Relaxed structures: F-43m GaAs(110) on Fdd2 Sr3As4(010)

4 cells of GaAs(110) on 2 of Sr3As4(010), with [1-10] along [101]; the film is strained by +1.6% and −3.0% in the plane and +0.7% along its normal. The learned potential PET-MAD placed the film on the substrate, for up to three pairs of terminations. DFT then relaxed up to 6 Å on each side of the interface, with the rest of the substrate held and the rest of the film rigid, and the same atoms of each slab alone.

The interface (88 As, 48 Ga and 30 Sr atoms), relaxed in r2SCAN+rVV10:
166
Lattice="2.9918 7.4358 0 -8.9755 7.4358 0 0 0 60.48" pbc="T T F"
As -1.534 4.974 7.546
As -4.526 12.409 7.546
Sr -4.499 3.936 7.643
Sr 1.485 3.936 7.643
As -6.03 8.73 8.764
As -0.046 8.73 8.764
As -6.018 6.245 9.034
As -0.034 6.245 9.034
Sr -2.989 7.372 9.111
Sr -5.981 14.808 9.111
As -7.562 9.878 10.378
As -1.579 9.878 10.378
Sr -1.609 3.7 10.454
Sr -4.6 11.135 10.454
As -3.116 6.129 12.031
Sr -6.155 7.476 11.962
Sr -0.172 7.476 11.962
As -6.107 13.565 12.031
As -1.482 2.44 13.399
Sr -4.48 3.718 13.441
As -4.474 9.876 13.399
Sr -7.472 11.154 13.441
As -1.482 4.996 13.483
As -4.474 12.432 13.483
Sr -3.142 7.404 14.924
Sr 2.841 7.404 14.924
As -6.093 8.713 14.868
As -0.109 8.713 14.868
Sr -1.646 3.686 16.431
Sr -4.638 11.122 16.431
As -4.597 4.995 16.488
As 1.387 4.995 16.488
As 0.014 1.278 17.872
Sr -5.976 7.436 17.914
Sr 0.008 7.436 17.914
As -2.978 8.714 17.872
As -2.978 6.158 17.956
As -5.969 13.593 17.956
As -1.605 2.441 19.34
As -4.597 9.877 19.34
Sr 1.345 3.75 19.397
Sr -1.646 11.186 19.397
Sr -3.142 7.468 20.904
Sr 2.841 7.468 20.904
As -6.093 6.159 20.96
As -0.109 6.159 20.96
As -7.465 9.876 22.345
As -1.482 9.876 22.345
Sr -1.488 3.718 22.387
As -4.474 4.996 22.429
As 1.51 4.996 22.429
Sr -4.48 11.154 22.387
As -0.1 1.285 23.807
Sr -6.125 7.396 23.846
Sr -0.161 7.389 23.845
As -3.096 8.715 23.821
Sr 1.397 3.768 25.313
Sr -1.599 11.13 25.382
As -4.534 12.451 25.407
As -1.582 4.926 25.482
As -5.876 8.642 26.715
As 0.118 8.662 26.685
Sr -8.913 7.508 26.828
As 0.022 6.175 26.935
Sr -2.926 7.422 26.884
As -5.998 6.158 27.029
As -7.324 9.998 28.121
Sr -4.467 11.046 28.178
Sr -1.404 3.668 28.409
As -1.339 9.732 28.38
As -4.226 7.229 30.223
As 0.847 5.141 30.408
As -0.64 1.429 30.467
Ga -2.176 8.66 30.544
Ga -7.528 10.18 30.621
As -2.925 10.993 30.733
Ga -4 4.957 30.979
Ga -6.298 14.008 31.019
Ga -5.43 7.487 32.439
Ga -0.258 5.631 32.54
As -0.891 7.982 32.539
Ga -1.829 1.841 32.561
As -2.309 4.245 32.563
As -6.109 9.804 32.573
As -4.575 13.595 32.642
Ga -4.129 11.221 32.755
As -0.518 1.502 34.603
Ga -3.66 4.685 34.598
As 1.017 5.194 34.592
As -4.239 7.036 34.56
Ga -2.178 8.38 34.579
Ga -7.424 10.253 34.594
Ga -5.931 14.033 34.638
As -2.715 10.745 34.655
Ga -1.802 1.901 36.614
As -2.358 4.256 36.615
Ga -0.306 5.619 36.614
Ga -5.542 7.478 36.614
As -0.862 7.974 36.615
As -6.098 9.833 36.615
Ga -4.046 11.196 36.614
As -4.602 13.55 36.615
As -0.488 1.467 38.627
Ga -3.672 4.689 38.627
As 1.008 5.185 38.627
As -4.228 7.044 38.627
Ga -2.176 8.407 38.627
Ga -7.412 10.266 38.627
As -2.732 10.762 38.627
Ga -5.916 13.984 38.627
Ga -1.802 1.901 40.639
As -2.358 4.256 40.639
Ga -0.306 5.619 40.639
Ga -5.542 7.478 40.639
As -0.862 7.974 40.639
As -6.098 9.833 40.639
Ga -4.046 11.196 40.639
As -4.602 13.55 40.639
As -0.488 1.467 42.651
Ga -3.672 4.689 42.651
As 1.008 5.185 42.651
As -4.228 7.044 42.651
Ga -2.176 8.407 42.651
Ga -7.412 10.266 42.651
As -2.732 10.762 42.651
Ga -5.916 13.984 42.651
Ga -1.802 1.901 44.663
As -2.358 4.256 44.663
Ga -0.306 5.619 44.663
Ga -5.542 7.478 44.663
As -0.862 7.974 44.663
As -6.098 9.833 44.663
Ga -4.046 11.196 44.663
As -4.602 13.55 44.663
As -0.488 1.467 46.675
Ga -3.672 4.689 46.675
As 1.008 5.185 46.675
As -4.228 7.044 46.675
Ga -2.176 8.407 46.675
Ga -7.412 10.266 46.675
As -2.732 10.762 46.675
Ga -5.916 13.984 46.675
Ga -1.819 1.906 48.667
As -2.381 4.264 48.703
Ga -0.323 5.623 48.667
Ga -5.559 7.482 48.667
As -0.885 7.982 48.703
As -6.121 9.841 48.703
Ga -4.063 11.2 48.667
As -4.625 13.559 48.703
As -0.482 1.474 50.676
As 1.014 5.192 50.676
As -4.222 7.051 50.676
As -2.726 10.769 50.676
Ga -3.658 4.696 50.783
Ga -2.162 8.414 50.783
Ga -7.398 10.273 50.783
Ga -5.902 13.991 50.783
Ga -2.192 2.048 52.282
Ga -0.696 5.766 52.282
Ga -5.932 7.625 52.282
Ga -4.436 11.343 52.282
As -2.542 4.339 52.958
As -1.046 8.057 52.958
As -6.282 9.916 52.958
As -4.786 13.634 52.958

The strained slab of F-43m GaAs(110) alone (48 As and 48 Ga atoms), relaxed in r2SCAN+rVV10:
96
Lattice="2.9918 7.4358 0 -8.9755 7.4358 0 0 0 35.84" pbc="T T F"
As -0.662 1.543 6.602
As 0.834 5.261 6.603
As -4.401 7.121 6.603
As -2.906 10.839 6.602
Ga 1.183 2.974 7.282
Ga -4.053 4.833 7.282
Ga 2.678 6.692 7.282
Ga -2.557 8.552 7.282
Ga -1.783 1.893 8.777
Ga -0.287 5.611 8.777
Ga -5.522 7.47 8.777
Ga -4.027 11.188 8.777
As -2.348 4.254 8.886
As -0.852 7.972 8.886
As -6.088 9.831 8.886
As -4.592 13.549 8.887
As -0.507 1.47 10.853
Ga -3.685 4.686 10.9
As 0.989 5.188 10.854
As -4.246 7.046 10.854
Ga -2.189 8.404 10.9
Ga -7.425 10.263 10.9
As -2.75 10.764 10.854
Ga -5.929 13.981 10.9
Ga -1.799 1.896 12.89
As -2.354 4.25 12.89
Ga -0.303 5.614 12.89
Ga -5.539 7.472 12.89
As -0.859 7.968 12.89
As -6.094 9.827 12.89
Ga -4.043 11.19 12.89
As -4.598 13.545 12.89
As -0.485 1.462 14.902
Ga -3.669 4.684 14.902
As 1.011 5.18 14.902
As -4.224 7.039 14.902
Ga -2.173 8.402 14.902
Ga -7.409 10.261 14.902
As -2.728 10.757 14.902
Ga -5.913 13.979 14.902
Ga -1.799 1.896 16.914
As -2.354 4.25 16.914
Ga -0.303 5.614 16.914
Ga -5.539 7.472 16.914
As -0.859 7.968 16.914
As -6.094 9.827 16.914
Ga -4.043 11.19 16.914
As -4.598 13.545 16.914
As -0.485 1.462 18.926
Ga -3.669 4.684 18.926
As 1.011 5.18 18.926
As -4.224 7.039 18.926
Ga -2.173 8.402 18.926
Ga -7.409 10.261 18.926
As -2.728 10.757 18.926
Ga -5.913 13.979 18.926
Ga -1.799 1.896 20.938
As -2.354 4.25 20.938
Ga -0.303 5.614 20.938
Ga -5.539 7.472 20.938
As -0.859 7.968 20.938
As -6.094 9.827 20.938
Ga -4.043 11.19 20.938
As -4.598 13.545 20.938
As -0.485 1.462 22.95
Ga -3.669 4.684 22.95
As 1.011 5.18 22.95
As -4.224 7.039 22.95
Ga -2.173 8.402 22.95
Ga -7.409 10.261 22.95
As -2.728 10.757 22.95
Ga -5.913 13.979 22.95
Ga -1.816 1.9 24.942
Ga -0.32 5.618 24.942
Ga -5.556 7.477 24.942
Ga -4.06 11.195 24.942
As -2.378 4.258 24.979
As -0.882 7.976 24.979
As -6.118 9.835 24.979
As -4.622 13.553 24.979
As -0.479 1.469 26.951
As 1.017 5.187 26.951
As -4.218 7.046 26.951
As -2.722 10.764 26.951
Ga -3.655 4.691 27.058
Ga -2.159 8.409 27.058
Ga -7.395 10.268 27.058
Ga -5.899 13.985 27.058
Ga -2.189 2.042 28.557
Ga -0.693 5.76 28.557
Ga -5.929 7.619 28.557
Ga -4.433 11.337 28.557
As -2.539 4.333 29.233
As -1.043 8.051 29.233
As -6.279 9.91 29.233
As -4.783 13.628 29.233
